Relaxed structures from a DFT study of atomic C adsorbed on Al/Sc-terminated Al3Sc(111)

They can include metastable forms and reference structures, such as a clean host or a free molecule. Learned potentials proposed many of the starting structures, and made any amorphous part.

A slab (Al48CSc16), relaxed in rev-vdW-DF2 with the first 32 atoms held:
65
Lattice="11.5808 0 0 -5.7904 10.0292 0 0 0 20" pbc="T T F"
Sc 0 0 6
Al 2.895 0 6
Sc 5.79 0 6
Al 8.686 0 6
Al -1.448 2.507 6
Al 1.448 2.507 6
Al 4.343 2.507 6
Al 7.238 2.507 6
Sc -2.895 5.015 6
Al 0 5.015 6
Sc 2.895 5.015 6
Al 5.79 5.015 6
Al -4.343 7.522 6
Al -1.448 7.522 6
Al 1.448 7.522 6
Al 4.343 7.522 6
Al 1.448 0.836 8.364
Al 4.343 0.836 8.364
Al 7.238 0.836 8.364
Al 10.133 0.836 8.364
Sc 0 3.343 8.364
Al 2.895 3.343 8.364
Sc 5.79 3.343 8.364
Al 8.686 3.343 8.364
Al -1.448 5.85 8.364
Al 1.448 5.85 8.364
Al 4.343 5.85 8.364
Al 7.238 5.85 8.364
Sc -2.895 8.358 8.364
Al 0 8.358 8.364
Sc 2.895 8.358 8.364
Al 5.79 8.358 8.364
Sc 2.892 1.674 10.713
Sc 8.686 1.675 10.709
Sc -0.003 6.684 10.709
Al -0.006 1.706 10.764
Al 5.785 1.716 10.789
Al -1.428 4.167 10.762
Al 1.414 4.167 10.763
Al 4.344 4.166 10.755
Al 7.232 4.165 10.752
Al -2.886 6.698 10.752
Al 2.876 6.705 10.756
Al -4.331 9.199 10.755
Al -1.489 9.175 10.789
Al 1.481 9.174 10.786
Al 4.317 9.2 10.756
Sc 5.784 6.69 10.886
Sc 5.782 0.005 13.058
Sc 2.89 5.02 13.063
Sc 8.673 5.022 13.065
Sc 5.783 10.027 13.063
Al -1.424 2.533 13.241
Al 5.78 4.732 13.183
Al -0.012 4.98 13.241
Al -4.101 7.672 13.182
Al 4.088 7.668 13.172
Al 2.902 0.044 13.294
Al 8.654 0.037 13.28
Al 1.405 2.53 13.25
Al 4.308 2.479 13.294
Al 7.263 2.474 13.277
C 5.786 6.69 13.321
Al -1.405 7.517 13.277
Al 1.4 7.53 13.28

A slab (Al48CSc16), relaxed in rev-vdW-DF2 with the first 32 atoms held:
65
Lattice="11.5808 0 0 -5.7904 10.0292 0 0 0 20" pbc="T T F"
Sc 0 0 6
Al 2.895 0 6
Sc 5.79 0 6
Al 8.686 0 6
Al -1.448 2.507 6
Al 1.448 2.507 6
Al 4.343 2.507 6
Al 7.238 2.507 6
Sc -2.895 5.015 6
Al 0 5.015 6
Sc 2.895 5.015 6
Al 5.79 5.015 6
Al -4.343 7.522 6
Al -1.448 7.522 6
Al 1.448 7.522 6
Al 4.343 7.522 6
Al 1.448 0.836 8.364
Al 4.343 0.836 8.364
Al 7.238 0.836 8.364
Al 10.133 0.836 8.364
Sc 0 3.343 8.364
Al 2.895 3.343 8.364
Sc 5.79 3.343 8.364
Al 8.686 3.343 8.364
Al -1.448 5.85 8.364
Al 1.448 5.85 8.364
Al 4.343 5.85 8.364
Al 7.238 5.85 8.364
Sc -2.895 8.358 8.364
Al 0 8.358 8.364
Sc 2.895 8.358 8.364
Al 5.79 8.358 8.364
Sc 2.952 1.704 10.685
Sc 8.695 1.659 10.742
Al 1.422 4.193 10.741
Sc -0.009 6.682 10.716
Sc 5.783 6.704 10.739
Al -1.451 9.165 10.742
Al -0.006 1.679 10.796
Al 5.816 1.707 10.774
Al -1.413 4.151 10.802
Al 4.377 4.192 10.77
Al 7.202 4.161 10.778
Al -2.904 6.737 10.808
Al 2.88 6.713 10.773
Al -4.347 9.185 10.792
Al 1.458 9.173 10.767
Al 4.284 9.161 10.78
C 1.429 0.827 12.01
Sc 2.851 4.978 13.053
Sc 8.655 4.995 13.071
Sc -0.052 10.014 13.05
Al 1.434 2.513 13.233
Al -0.052 4.961 13.223
Al -1.507 7.5 13.243
Al -2.895 10.01 13.222
Sc 5.682 9.967 13.191
Al 4.348 2.514 13.264
Al 7.194 2.5 13.277
Al 10.084 2.53 13.336
Al 5.756 4.971 13.273
Al 1.409 7.508 13.251
Al 4.237 7.471 13.269
Al 7.233 7.476 13.335
Al 2.794 9.961 13.254
